Relaxed crystal structures

Sr2ZnP2 (Cmc21), relaxed in r2SCAN+rVV10:
{"group": "Cmc2_1", "cell": {"a": 4.197, "b": 16.093, "c": 7.395}, "sites": [["Sr", "4a", 0, 0.0348, 0], ["Sr", "4a", 0, 0.2064, 0.3281], ["Zn", "4a", 0, 0.4054, 0.1412], ["P", "4a", 0, 0.165, 0.7215], ["P", "4a", 0, 0.4385, 0.7982]]}
